Relaxed structures from a DFT study of these cases:
- tricarbonyl(trimethylenemethane)ruthenium adsorbed on a full inhibitor layer of hexanethiol (bound by HexSH → C6H13S* + ½ H2; 6.1 per nm²) on bare Cu(111)
- the reaction Ru(tmm)(CO)3 → Ru(CO)3* + tmm* (Ru(tmm)(CO)3 = tricarbonyl(trimethylenemethane)ruthenium) at a full inhibitor layer of hexanethiol (bound by HexSH → C6H13S* + ½ H2; 6.1 per nm²) on bare Cu(111)
- the reaction Ru(tmm)(CO)3 → Ru(tmm)(CO)2* + CO* (Ru(tmm)(CO)3 = tricarbonyl(trimethylenemethane)ruthenium) at a full inhibitor layer of hexanethiol (bound by HexSH → C6H13S* + ½ H2; 6.1 per nm²) on bare Cu(111)
- the reaction [C6H13S]* + Ru(tmm)(CO)3 → [C6H13S]Ru(tmm)(CO)2* + CO (Ru(tmm)(CO)3 = tricarbonyl(trimethylenemethane)ruthenium) at a full inhibitor layer of hexanethiol (bound by HexSH → C6H13S* + ½ H2; 6.1 per nm²) on bare Cu(111)
- tricarbonyl(trimethylenemethane)ruthenium adsorbed on a full inhibitor layer of hexanethiol (bound by HexSH → C6H13S* + ½ H2; 6.1 per nm²), less one molecule per cell, on bare Cu(111)
- the reaction Ru(tmm)(CO)3 → Ru(tmm)(CO)2* + CO* (Ru(tmm)(CO)3 = tricarbonyl(trimethylenemethane)ruthenium) at a full inhibitor layer of hexanethiol (bound by HexSH → C6H13S* + ½ H2; 6.1 per nm²), less one molecule per cell, on bare Cu(111)
- the reaction [C6H13S]* + Ru(tmm)(CO)3 → [C6H13S]Ru(tmm)(CO)2* + CO (Ru(tmm)(CO)3 = tricarbonyl(trimethylenemethane)ruthenium) at a full inhibitor layer of hexanethiol (bound by HexSH → C6H13S* + ½ H2; 6.1 per nm²), less one molecule per cell, on bare Cu(111)
- the reaction Ru(tmm)(CO)3 → Ru(CO)3* + tmm* (Ru(tmm)(CO)3 = tricarbonyl(trimethylenemethane)ruthenium) at a full inhibitor layer of hexanethiol (bound by HexSH → C6H13S* + ½ H2; 6.1 per nm²), less one molecule per cell, on bare Cu(111)

They can include metastable forms and reference structures, such as a clean host or a free molecule. Learned potentials proposed many of the starting structures, and made any amorphous part.

A slab (C55Cu108H110O3RuS8), relaxed in r2SCAN+rVV10 with the first 54 atoms held:
285
Lattice="13.0813 0 0 -6.5407 11.3288 0 0 0 32.5" pbc="T T F"
Cu 2.907 0 6
Cu 7.267 0 6
Cu 11.628 0 6
Cu 0.727 1.259 6
Cu 5.087 1.259 6
Cu 9.448 1.259 6
Cu -1.454 2.518 6
Cu 2.907 2.518 6
Cu 7.267 2.518 6
Cu 0.727 3.776 6
Cu 5.087 3.776 6
Cu 9.448 3.776 6
Cu -1.454 5.035 6
Cu 2.907 5.035 6
Cu 7.267 5.035 6
Cu -3.634 6.294 6
Cu 0.727 6.294 6
Cu 5.087 6.294 6
Cu -1.454 7.553 6
Cu 2.907 7.553 6
Cu 7.267 7.553 6
Cu -3.634 8.811 6
Cu 0.727 8.811 6
Cu 5.087 8.811 6
Cu -5.814 10.07 6
Cu -1.453 10.07 6
Cu 2.907 10.07 6
Cu 1.454 0 8.056
Cu 5.814 0 8.056
Cu 10.174 0 8.056
Cu -0.727 1.259 8.056
Cu 3.634 1.259 8.056
Cu 7.994 1.259 8.056
Cu 1.454 2.518 8.056
Cu 5.814 2.518 8.056
Cu 10.174 2.518 8.056
Cu -0.727 3.776 8.056
Cu 3.634 3.776 8.056
Cu 7.994 3.776 8.056
Cu -2.907 5.035 8.056
Cu 1.454 5.035 8.056
Cu 5.814 5.035 8.056
Cu -0.727 6.294 8.056
Cu 3.634 6.294 8.056
Cu 7.994 6.294 8.056
Cu -2.907 7.553 8.056
Cu 1.454 7.553 8.056
Cu 5.814 7.553 8.056
Cu -5.087 8.811 8.056
Cu -0.727 8.811 8.056
Cu 3.634 8.811 8.056
Cu -2.907 10.07 8.056
Cu 1.454 10.07 8.056
Cu 5.814 10.07 8.056
Cu -2.175 6.285 10.049
Cu 2.18 1.235 10.128
Cu 6.536 1.232 10.136
Cu 10.91 1.262 10.075
Cu 0.012 2.514 10.091
Cu 4.37 2.517 10.126
Cu 8.707 2.528 10.086
Cu 2.166 3.758 10.11
Cu 6.503 3.763 10.125
Cu 10.883 3.766 10.144
Cu -0.002 5.031 10.104
Cu 4.343 5.005 10.124
Cu 8.729 5.011 10.081
Cu 2.192 6.288 10.101
Cu 6.537 6.285 10.082
Cu 0.025 7.542 10.098
Cu 8.705 7.532 10.114
Cu 4.343 7.553 10.127
Cu -2.194 8.818 10.096
Cu 6.52 8.779 10.094
Cu -4.379 10.062 10.113
Cu 4.334 10.059 10.097
Cu -2.194 11.31 10.112
Cu 2.155 11.316 10.089
Cu 6.544 11.301 10.088
Cu 2.139 8.809 10.151
Cu -0.02 10.055 10.187
Cu 9.473 1.248 12.018
Cu -1.438 7.539 12.04
Cu 0.714 1.166 12.126
Cu 5.101 1.193 12.124
Cu -1.431 2.524 12.139
Cu 2.868 2.492 12.123
Cu 7.224 2.49 12.124
Cu 2.897 4.988 12.142
Cu 7.337 5.012 12.057
Cu -1.412 5.061 12.117
Cu -3.615 6.282 12.099
Cu 5.032 6.325 12.104
Cu -3.665 8.725 12.115
Cu 7.242 10.011 12.146
Cu 5.098 11.325 12.066
Cu 0.717 3.795 12.18
Cu 0.727 6.285 12.156
Cu 7.276 7.483 12.184
Cu 2.887 7.588 12.176
Cu 5.032 8.818 12.16
Cu -1.472 10.067 12.248
Cu 2.878 10.077 12.18
Cu -3.679 11.321 12.21
Cu 9.462 3.767 12.283
Cu 0.742 8.814 12.343
Cu 0.716 11.306 12.282
Cu 5.072 3.801 12.354
C -0.385 8.126 13.668
S 4.164 2.345 13.916
S 0.032 2.425 13.911
S 8.559 2.434 13.891
S 6.023 5.39 13.865
S -3.058 10.016 13.947
S -2.76 5.42 13.964
S 1.973 5.902 13.994
S 6.458 8.842 13.96
C 3.419 10.89 13.965
O 10.987 0.095 14.23
Ru 1.885 9.995 14.624
O -0.874 7.789 14.675
C 0.54 11.299 14.785
H -3.301 7.498 15.083
H -5.42 10.579 15.093
H 5.04 7.028 15.228
H 11.258 1.872 15.341
H 2.693 3.602 15.293
H 8.014 4.286 15.29
H 0.656 4.384 15.29
H 3.115 7.583 15.303
O 6.388 0.683 15.383
C 7.94 3.211 15.434
H -1.391 3.579 15.448
C 0.935 5.423 15.447
H 4.238 5.461 15.427
H 0.026 6.02 15.387
C 5.204 5.97 15.406
H 8.612 6.218 15.412
C -3.402 6.449 15.365
C 6.787 9.994 15.367
H 5.937 10.671 15.427
H 4.391 0.201 15.526
H 2.432 1.874 15.481
C -0.991 2.562 15.452
C 3.196 2.651 15.458
H 6.883 2.941 15.472
H 4.33 8.946 15.55
C 3.31 8.596 15.613
C -2.883 10.74 15.642
H -3.838 11.197 15.901
H 0.751 7.914 16.137
H -1.652 9.109 16.28
H 9.187 1.779 16.449
C 1.041 8.918 16.392
C 2.417 9.259 16.498
H 0.326 1.295 16.585
H -2.211 5.123 16.585
H 7.827 8.546 16.562
C 2.635 10.659 16.623
H 3.646 11.048 16.582
H 4.796 1.845 16.657
C -0.165 2.267 16.691
C 4.061 2.649 16.708
C 8.7 2.73 16.666
H 4.638 3.577 16.748
C 5.991 5.773 16.682
C -2.673 6.113 16.663
H 6.891 6.393 16.654
H 2.286 6.534 16.72
C 6.973 9.225 16.662
C -2.456 9.725 16.683
H 0.638 3.003 16.785
H 6.328 4.74 16.768
C 1.671 5.635 16.761
H -1.848 6.816 16.798
H 6.098 8.592 16.839
H 9.507 3.434 16.886
H 2.373 4.814 16.923
H -3.283 9.042 16.902
H 0.325 9.507 16.949
H 1.91 11.249 17.17
H 7.078 1.767 17.705
H -5.056 10.81 17.677
H 8.715 5.386 17.781
H 0.085 6.627 17.817
H 4.77 7.154 17.822
H -1.089 10.98 17.775
C 7.803 2.57 17.892
C 5.16 6.131 17.914
C 9.513 6.129 17.896
C 7.169 10.148 17.861
H 11.388 1.423 17.963
H 2.707 1.541 17.967
C -1.01 2.282 17.963
C 3.258 2.49 17.997
H -1.655 3.168 17.959
H 7.205 3.476 18.034
H 0.081 4.893 18.037
H 4.277 5.484 17.958
C 0.743 5.763 17.963
H -4.074 7.099 17.972
C -1.982 10.375 17.981
H 6.295 10.803 17.963
H 2.489 3.264 18.073
H -2.737 11.074 18.357
H -1.111 8.513 18.61
H -4.872 8.677 19.031
H 9.127 1.355 19.096
H -2.289 4.895 19.115
C -1.694 9.331 19.055
H 0.552 1.466 19.207
H 4.882 1.741 19.196
C -0.176 2.283 19.239
C 8.572 2.299 19.177
C 4.134 2.541 19.242
H 4.703 3.479 19.243
C -2.8 5.864 19.184
C 5.95 5.994 19.207
H 6.823 6.653 19.173
H 2.183 6.818 19.156
C 7.399 9.402 19.17
H 0.724 10.764 19.191
H 9.331 3.08 19.308
H 0.418 3.203 19.281
H 6.355 4.977 19.278
C 1.524 5.946 19.257
H -2.004 6.607 19.288
H 2.191 5.087 19.405
H 6.506 8.819 19.425
H -2.645 8.887 19.368
H 1.016 9.111 19.717
C 0.549 10.057 20.006
H -4.481 10.956 20.013
H 6.935 1.465 20.294
C -0.939 9.86 20.274
C -5.325 10.328 20.323
C 7.678 2.261 20.409
H 8.666 5.084 20.375
C 9.405 5.891 20.429
H 8.827 6.821 20.435
H 0.003 6.991 20.354
H 4.717 7.3 20.394
H 11.522 1.22 20.499
H 2.777 1.495 20.54
C -1.02 2.176 20.502
C 3.344 2.432 20.54
H 11.285 2.949 20.477
H 7.103 3.193 20.463
H 4.267 5.613 20.486
C 0.643 6.112 20.487
C 5.132 6.286 20.458
H -6.161 11.01 20.506
H 2.591 3.228 20.571
H -0.039 5.257 20.562
H -1.394 10.804 20.602
H 1.071 10.437 20.886
H -1.061 9.16 21.108
H -4.108 8.943 21.47
C -4.966 9.606 21.613
H 9.034 1.14 21.678
C 8.448 2.063 21.706
C -2.884 5.785 21.725
C 5.941 6.138 21.739
H 2.106 7.121 21.73
H 4.947 1.695 21.804
C -0.213 2.315 21.786
C 4.213 2.505 21.786
H 0.283 3.289 21.832
H 4.766 3.447 21.824
H -2.292 4.866 21.757
H 6.358 5.131 21.826
C 1.443 6.252 21.774
H -2.188 6.623 21.825
H 6.783 6.833 21.754
H 0.567 1.552 21.851
H 9.145 2.887 21.878
H 2.07 5.371 21.945
H 7.281 8.999 21.971
H -4.708 10.312 22.405
H 7.778 2.008 22.567
H 9.54 5.789 22.597
H 5.332 6.326 22.626
H 0.791 6.37 22.643
H -0.848 2.222 22.669
H 3.614 2.434 22.697

A slab (C55Cu108H110O3RuS8), relaxed in r2SCAN+rVV10 with the first 54 atoms held:
285
Lattice="13.0813 0 0 -6.5407 11.3288 0 0 0 32.5" pbc="T T F"
Cu 2.907 0 6
Cu 7.267 0 6
Cu 11.628 0 6
Cu 0.727 1.259 6
Cu 5.087 1.259 6
Cu 9.448 1.259 6
Cu -1.454 2.518 6
Cu 2.907 2.518 6
Cu 7.267 2.518 6
Cu 0.727 3.776 6
Cu 5.087 3.776 6
Cu 9.448 3.776 6
Cu -1.454 5.035 6
Cu 2.907 5.035 6
Cu 7.267 5.035 6
Cu -3.634 6.294 6
Cu 0.727 6.294 6
Cu 5.087 6.294 6
Cu -1.454 7.553 6
Cu 2.907 7.553 6
Cu 7.267 7.553 6
Cu -3.634 8.811 6
Cu 0.727 8.811 6
Cu 5.087 8.811 6
Cu -5.814 10.07 6
Cu -1.453 10.07 6
Cu 2.907 10.07 6
Cu 1.454 0 8.056
Cu 5.814 0 8.056
Cu 10.174 0 8.056
Cu -0.727 1.259 8.056
Cu 3.634 1.259 8.056
Cu 7.994 1.259 8.056
Cu 1.454 2.518 8.056
Cu 5.814 2.518 8.056
Cu 10.174 2.518 8.056
Cu -0.727 3.776 8.056
Cu 3.634 3.776 8.056
Cu 7.994 3.776 8.056
Cu -2.907 5.035 8.056
Cu 1.454 5.035 8.056
Cu 5.814 5.035 8.056
Cu -0.727 6.294 8.056
Cu 3.634 6.294 8.056
Cu 7.994 6.294 8.056
Cu -2.907 7.553 8.056
Cu 1.454 7.553 8.056
Cu 5.814 7.553 8.056
Cu -5.087 8.811 8.056
Cu -0.727 8.811 8.056
Cu 3.634 8.811 8.056
Cu -2.907 10.07 8.056
Cu 1.454 10.07 8.056
Cu 5.814 10.07 8.056
Cu -2.178 6.282 10.047
Cu 2.174 1.236 10.122
Cu 6.54 1.231 10.136
Cu 10.907 1.261 10.081
Cu 0.011 2.517 10.098
Cu 4.367 2.518 10.124
Cu 8.712 2.522 10.094
Cu 2.16 3.76 10.108
Cu 6.504 3.761 10.127
Cu 10.883 3.766 10.146
Cu -0.007 5.029 10.111
Cu 4.343 5.003 10.119
Cu 8.727 5.008 10.083
Cu 2.189 6.289 10.104
Cu 6.54 6.287 10.088
Cu 0.027 7.544 10.096
Cu 4.341 7.548 10.121
Cu 8.705 7.529 10.12
Cu -2.198 8.823 10.089
Cu 6.523 8.777 10.092
Cu -4.381 10.061 10.11
Cu 4.334 10.062 10.093
Cu -2.195 11.315 10.103
Cu 2.157 11.317 10.1
Cu 6.543 11.298 10.09
Cu 2.144 8.813 10.157
Cu -0.013 10.06 10.181
Cu 9.486 1.236 12.044
Cu -1.447 7.549 12.026
Cu 0.705 1.16 12.126
Cu 5.109 1.199 12.115
Cu -1.441 2.522 12.142
Cu 2.851 2.489 12.111
Cu 7.232 2.49 12.129
Cu 2.899 4.984 12.133
Cu 7.331 5.016 12.059
Cu -1.425 5.066 12.126
Cu -3.617 6.28 12.103
Cu 5.029 6.319 12.102
Cu -3.673 8.728 12.118
Cu 5.029 8.815 12.129
Cu 5.092 11.319 12.074
Cu 0.708 3.799 12.207
Cu 0.714 6.291 12.157
Cu 7.275 7.488 12.208
Cu 2.886 7.584 12.181
Cu 7.231 10.006 12.154
Cu -1.453 10.08 12.211
Cu 2.894 10.079 12.201
Cu -3.684 11.322 12.194
Cu 9.452 3.764 12.281
Cu 0.744 8.813 12.335
Cu 0.728 11.31 12.307
Cu 5.066 3.784 12.355
C -0.375 8.097 13.657
S 4.125 2.333 13.906
S -0.006 2.391 13.918
S 8.572 2.423 13.902
S 5.997 5.348 13.863
S -3.004 10.023 13.901
S -2.783 5.404 13.976
S 1.911 5.817 13.999
S 6.447 8.773 13.958
C 3.485 10.821 14.035
O 4.54 11.243 14.37
O -0.889 7.747 14.647
Ru 1.862 9.992 14.613
C 0.529 11.316 14.759
H -5.825 10.788 15.039
H -3.313 7.507 15.052
H 4.87 6.959 15.152
H 11.174 1.867 15.304
H 2.717 3.638 15.3
H 8.021 4.282 15.289
H 2.965 7.552 15.276
O 6.375 0.689 15.372
C -1.047 2.516 15.448
C 7.936 3.209 15.439
H 0.636 4.311 15.354
H -0.029 5.94 15.4
C 5.144 5.936 15.383
H 8.578 6.247 15.39
C -3.433 6.465 15.35
C 7.147 9.751 15.364
H 4.365 0.224 15.498
H 2.408 1.919 15.498
C 3.195 2.673 15.46
H 6.877 2.946 15.466
H -1.4 3.55 15.474
H 4.233 5.34 15.453
C 0.892 5.36 15.475
H 4.247 8.85 15.529
H -4.946 9.313 15.494
C 3.215 8.549 15.601
C -2.905 10.758 15.594
H -3.876 11.199 15.817
H 0.663 7.924 16.112
H -1.672 9.14 16.246
C 0.964 8.927 16.362
H 9.145 1.768 16.486
C 2.345 9.239 16.492
H 0.154 1.133 16.571
H 4.786 1.823 16.64
H -2.284 5.141 16.607
C 5.97 5.885 16.649
H 6.789 6.609 16.581
C 6.333 9.632 16.64
C -2.496 9.738 16.635
H 5.484 10.319 16.596
C 2.578 10.633 16.636
H 3.584 11.028 16.612
C -0.244 2.147 16.682
C 4.072 2.644 16.702
C 8.676 2.732 16.683
H 4.674 3.557 16.749
C -2.723 6.143 16.662
H 2.198 6.548 16.728
H 5.915 8.626 16.72
H 0.625 2.807 16.767
H 6.435 4.904 16.762
C 1.632 5.619 16.777
H -1.882 6.829 16.788
H -3.316 9.037 16.821
H 9.495 3.423 16.9
H 2.375 4.836 16.936
H 0.252 9.527 16.912
H 1.84 11.221 17.168
H 7.027 1.818 17.721
H 8.636 5.485 17.777
H 4.603 7.139 17.772
H -5.408 10.852 17.844
H -1.19 11.008 17.775
H 2.69 1.55 17.937
C 7.767 2.607 17.904
C 5.117 6.175 17.885
C 9.458 6.201 17.892
H 0.024 6.548 17.857
C 7.133 9.899 17.913
H 11.257 1.451 17.982
C -1.067 2.245 17.964
C 3.263 2.486 17.986
H -1.628 3.187 17.96
H 7.187 3.528 18.033
H 4.32 5.426 17.953
C 0.71 5.704 17.987
H -4.095 7.19 17.967
H -5.18 9.124 18.025
C -2.071 10.379 17.953
H 2.513 3.277 18.071
H 0.077 4.811 18.057
H -2.855 11.05 18.322
H -1.187 8.52 18.574
C -1.779 9.33 19.022
H 9.057 1.371 19.119
H -2.399 4.916 19.109
H 5.59 9.013 19.118
C 6.236 9.9 19.146
H 5.558 10.761 19.105
H 0.396 1.284 19.232
H 4.889 1.706 19.161
C -0.223 2.189 19.231
C 8.526 2.33 19.194
C 4.131 2.493 19.237
H 0.483 3.028 19.23
H 6.483 5.218 19.238
C -2.863 5.908 19.179
C 5.923 6.16 19.176
H 2.139 6.778 19.178
H 6.681 6.952 19.151
H 0.611 10.813 19.164
H 9.305 3.092 19.321
H 4.687 3.439 19.287
C 1.496 5.893 19.278
H -2.032 6.613 19.276
H -2.728 8.878 19.331
H 2.18 5.045 19.415
H 0.94 9.16 19.672
C 0.453 10.093 19.971
C -1.03 9.862 20.242
H 6.874 1.54 20.318
C 7.633 2.32 20.427
H 8.578 5.205 20.381
H 4.298 5.523 20.426
C 9.353 5.979 20.429
C 5.067 6.304 20.427
H -0.02 6.917 20.403
H 8.817 6.936 20.436
H 4.521 7.255 20.387
H 2.818 1.336 20.482
H 11.347 1.378 20.527
C -1.058 2.241 20.503
C 3.326 2.308 20.517
H -1.711 3.121 20.461
H 2.527 3.057 20.549
H 7.079 3.266 20.476
C 0.622 6.035 20.515
H 7.652 9.026 20.5
C 7.006 9.913 20.459
H -5.398 10.776 20.477
H -0.059 5.177 20.577
H -1.501 10.794 20.58
H 0.969 10.475 20.854
H -1.134 9.153 21.07
H 8.95 1.164 21.704
C 8.403 2.111 21.722
H -2.382 4.894 21.747
C -2.935 5.837 21.721
C 5.874 6.219 21.715
H 5.425 9.079 21.684
C 6.095 9.942 21.679
H 5.473 10.84 21.681
H 0.454 1.436 21.837
H 4.94 1.64 21.809
C -0.225 2.29 21.775
C 4.164 2.408 21.783
H 0.386 3.196 21.808
H 4.664 3.379 21.844
H 6.386 5.256 21.792
C 1.431 6.15 21.799
H -2.203 6.644 21.82
H 2.085 7.026 21.772
H 6.641 6.997 21.754
H 9.134 2.909 21.876
H 2.068 5.271 21.942
H 7.737 2.096 22.588
H 9.495 5.865 22.597
H 5.239 6.331 22.596
H 6.663 9.928 22.61
H -0.854 2.281 22.668
H 3.55 2.293 22.679
H 0.786 6.239 22.676
